Relaxed structures: Fm-3m K2O(110) on Fddd InOF(011)

3 cells of K2O(110) on 2 of InOF(011), with [001] along [01-1]; the film is strained by +4.9% and +4.4% in the plane and −3.5% along its normal. The learned potential PET-MAD placed the film on the substrate, for up to three pairs of terminations. DFT then relaxed up to 6 Å on each side of the interface, with the rest of the substrate held and the rest of the film rigid, and the same atoms of each slab alone.

The interface (48 F, 48 In, 54 K and 75 O atoms), relaxed in r2SCAN+rVV10:
225
Lattice="6.6107 0 0 0 14.0899 0 0 0 51.2" pbc="T T F"
F 4.369 3.369 6.7
F 4.369 10.414 6.7
O 0.454 5.308 7.397
O 3.788 6.985 7.355
O 0.454 12.353 7.397
O 3.788 14.03 7.355
F 6.495 1.102 7.631
F 6.495 8.147 7.631
In 4.928 5.231 7.782
In 4.928 12.276 7.782
In 1.721 6.915 7.87
In 1.721 13.96 7.87
In 4.474 1.783 8.225
In 4.474 8.828 8.225
In 1.112 3.582 8.445
In 1.112 10.627 8.445
F 2.927 4.697 8.469
F 2.927 11.741 8.469
O 2.282 1.841 8.634
O 2.282 8.886 8.634
O 5.631 3.491 8.901
O 5.631 10.536 8.901
F 5.237 6.237 9.652
F 5.237 13.282 9.652
F 1.619 6.456 9.906
F 1.619 13.501 9.906
O 4.402 1.729 10.504
O 4.402 8.774 10.504
O 1.199 3.531 10.607
O 1.199 10.576 10.607
In 2.31 1.734 10.97
In 5.63 3.465 11.034
In 2.31 8.779 10.97
In 5.63 10.51 11.034
F 0.316 1.062 11.341
F 3.765 4.471 11.325
F 0.316 8.107 11.341
F 3.765 11.516 11.325
In 5.092 7.03 11.62
In 5.092 14.075 11.62
In 1.816 5.255 11.685
In 1.816 12.3 11.685
O 2.958 0 12.066
O 6.263 5.284 12.066
O 2.958 7.045 12.066
O 6.263 12.329 12.066
F 2.385 2.642 12.953
F 5.69 2.642 12.953
F 2.385 9.687 12.953
F 5.69 9.687 12.953
O 5.117 0 13.839
O 1.812 5.284 13.839
O 5.117 7.045 13.839
O 1.812 12.329 13.839
In 2.972 0 14.25
In 6.277 5.284 14.25
In 2.972 7.045 14.25
In 6.277 12.329 14.25
F 1.054 0.881 14.574
F 4.359 4.403 14.574
F 1.054 7.926 14.574
F 4.359 11.448 14.574
In 5.746 1.761 14.897
In 2.441 3.522 14.897
In 5.746 8.806 14.897
In 2.441 10.567 14.897
O 3.601 1.761 15.308
O 0.296 3.522 15.308
O 3.601 8.806 15.308
O 0.296 10.567 15.308
F 3.028 6.164 16.195
F 6.333 6.164 16.195
F 3.028 13.209 16.195
F 6.333 13.209 16.195
O 5.76 1.761 17.081
O 2.455 3.522 17.081
O 5.76 8.806 17.081
O 2.455 10.567 17.081
In 3.615 1.761 17.493
In 0.31 3.522 17.493
In 3.615 8.806 17.493
In 0.31 10.567 17.493
F 1.697 0.881 17.816
F 5.002 4.403 17.816
F 1.697 7.926 17.816
F 5.002 11.448 17.816
In 6.389 0 18.139
In 3.084 5.284 18.139
In 6.389 7.045 18.139
In 3.084 12.329 18.139
O 4.244 0 18.551
O 0.939 5.284 18.551
O 4.244 7.045 18.551
O 0.939 12.329 18.551
F 0.366 2.642 19.437
F 3.671 2.642 19.437
F 0.366 9.687 19.437
F 3.671 9.687 19.437
O 6.392 0.025 20.288
O 3.134 5.317 20.34
O 3.081 12.322 20.299
O 6.446 7.055 20.363
In 0.988 5.305 20.739
In 4.271 7.109 20.668
In 4.266 14.08 20.713
In 0.959 12.418 20.771
F 2.335 0.846 21.015
F 5.639 11.527 21.115
F 5.675 4.499 21.226
F 2.362 7.962 21.173
In 3.791 3.501 21.323
In 0.436 1.708 21.429
In 0.453 8.853 21.411
In 3.724 10.61 21.373
O 1.623 3.484 21.679
O 4.934 8.869 21.703
O 4.9 1.719 21.813
O 1.556 10.639 21.825
F 4.071 13.146 22.604
F 4.2 6.525 22.722
F 0.777 13.483 22.676
F 1.117 5.941 22.876
O 3.838 3.636 23.441
O 3.72 10.424 23.571
O 0.406 1.978 23.653
O 0.424 8.777 23.694
In 1.595 3.723 23.773
In 4.819 8.616 23.82
In 4.891 1.742 24.012
In 1.54 10.632 23.973
F 2.857 1.345 24.442
In 4.303 5.381 24.49
F 6.22 11.281 24.547
In 4.3 12.286 24.523
F 6.34 4.603 24.657
F 2.847 8.059 24.698
In 1.018 0.167 24.838
O 2.196 12.429 24.832
In 0.976 6.855 25.013
O 5.418 13.994 24.965
O 5.356 7.054 25.116
O 2.345 5.076 25.189
F 4.967 2.702 25.904
F 4.32 11.08 26.355
O 1.205 0.76 26.81
K 2.745 2.966 26.866
O 1.021 6.932 27.044
K 5.996 9.064 27.106
K 6.237 4.426 27.219
K 2.838 8.964 27.181
K 6.203 12.57 27.221
K 2.721 12.76 27.422
O 1.154 10.716 27.906
K 5.572 1.35 28.121
K 3.016 6.175 28.821
O 4.335 3.784 29.012
K 6.316 6.652 29.318
K 2.631 1.279 29.411
O 4.525 8.52 29.439
O 4.413 13.286 29.422
K 2.945 10.793 29.675
K 6.062 10.858 29.745
K 6.103 3.69 31.257
K 2.821 3.913 31.382
O 1.207 6.172 31.443
K 6.133 13.521 31.38
K 2.861 8.353 31.479
O 1.268 1.524 31.558
K 2.816 13.207 31.625
K 6.22 8.522 31.65
O 1.238 10.831 31.678
K 2.895 1.486 33.665
K 6.189 1.486 33.664
O 4.542 3.827 33.666
K 2.895 6.182 33.665
K 6.189 6.182 33.664
O 4.542 8.524 33.666
K 2.895 10.879 33.665
K 6.189 10.879 33.664
O 4.542 13.22 33.666
O 1.237 1.479 35.825
K 2.884 3.834 35.824
K 6.2 3.834 35.824
O 1.237 6.175 35.825
K 2.884 8.53 35.824
K 6.2 8.531 35.824
O 1.237 10.872 35.825
K 2.884 13.227 35.824
K 6.2 13.227 35.824
K 2.895 1.486 37.984
K 6.189 1.486 37.983
O 4.542 3.827 37.984
K 2.895 6.182 37.984
K 6.189 6.182 37.983
O 4.542 8.524 37.984
K 2.895 10.879 37.984
K 6.189 10.879 37.983
O 4.542 13.22 37.984
O 1.237 1.479 40.144
K 2.884 3.834 40.142
K 6.2 3.834 40.143
O 1.237 6.175 40.144
K 2.884 8.53 40.142
K 6.2 8.531 40.143
O 1.237 10.872 40.144
K 2.884 13.227 40.142
K 6.2 13.227 40.143
K 2.924 1.485 42.276
K 6.158 1.485 42.274
K 2.924 6.181 42.276
K 6.158 6.182 42.274
K 2.924 10.878 42.276
K 6.158 10.878 42.274
O 4.539 3.83 42.416
O 4.539 8.527 42.416
O 4.539 13.223 42.416
O 1.236 1.476 44.226
O 1.236 6.173 44.226
O 1.236 10.87 44.226
K 2.757 3.831 44.507
K 6.342 3.834 44.507
K 2.757 8.528 44.507
K 6.342 8.53 44.507
K 2.757 13.224 44.507
K 6.342 13.227 44.507

The strained slab of Fm-3m K2O(110) alone (54 K and 27 O atoms), relaxed in r2SCAN+rVV10:
81
Lattice="6.6107 0 0 0 14.0899 0 0 0 30.72" pbc="T T F"
K 2.762 3.819 6.727
K 6.346 3.823 6.728
K 2.762 8.516 6.727
K 6.346 8.52 6.728
K 2.762 13.212 6.727
K 6.346 13.216 6.728
O 1.248 1.47 6.995
O 1.248 6.167 6.995
O 1.248 10.864 6.995
O 4.552 3.822 8.771
O 4.552 8.518 8.771
O 4.552 13.215 8.771
K 2.942 1.472 8.931
K 6.16 1.474 8.93
K 2.942 6.169 8.931
K 6.16 6.171 8.93
K 2.942 10.865 8.931
K 6.16 10.867 8.93
K 2.88 3.821 11.033
K 6.219 3.823 11.033
K 2.88 8.518 11.033
K 6.219 8.519 11.033
K 2.88 13.215 11.033
K 6.219 13.216 11.033
O 1.243 1.474 11.083
O 1.243 6.171 11.083
O 1.243 10.867 11.083
K 2.898 1.475 13.192
K 6.192 1.475 13.191
O 4.546 3.816 13.193
K 2.898 6.171 13.192
K 6.192 6.171 13.191
O 4.546 8.513 13.193
K 2.898 10.868 13.192
K 6.192 10.868 13.191
O 4.546 13.209 13.193
O 1.241 1.468 15.352
K 2.887 3.823 15.351
K 6.204 3.823 15.352
O 1.241 6.164 15.352
K 2.887 8.52 15.351
K 6.204 8.52 15.352
O 1.241 10.861 15.352
K 2.887 13.216 15.351
K 6.204 13.216 15.352
K 2.898 1.475 17.511
K 6.192 1.475 17.51
O 4.546 3.816 17.512
K 2.898 6.171 17.511
K 6.192 6.171 17.51
O 4.546 8.513 17.512
K 2.898 10.868 17.511
K 6.192 10.868 17.51
O 4.546 13.209 17.512
O 1.241 1.468 19.671
K 2.887 3.823 19.669
K 6.204 3.823 19.67
O 1.241 6.164 19.671
K 2.887 8.52 19.669
K 6.204 8.52 19.67
O 1.241 10.861 19.671
K 2.887 13.216 19.669
K 6.204 13.216 19.67
K 2.928 1.474 21.803
K 6.161 1.474 21.801
K 2.928 6.17 21.803
K 6.161 6.171 21.801
K 2.928 10.867 21.803
K 6.161 10.867 21.801
O 4.543 3.819 21.943
O 4.543 8.516 21.943
O 4.543 13.213 21.943
O 1.239 1.466 23.753
O 1.239 6.162 23.753
O 1.239 10.859 23.753
K 2.76 3.82 24.034
K 6.346 3.823 24.034
K 2.76 8.517 24.034
K 6.346 8.52 24.034
K 2.76 13.213 24.034
K 6.346 13.216 24.034
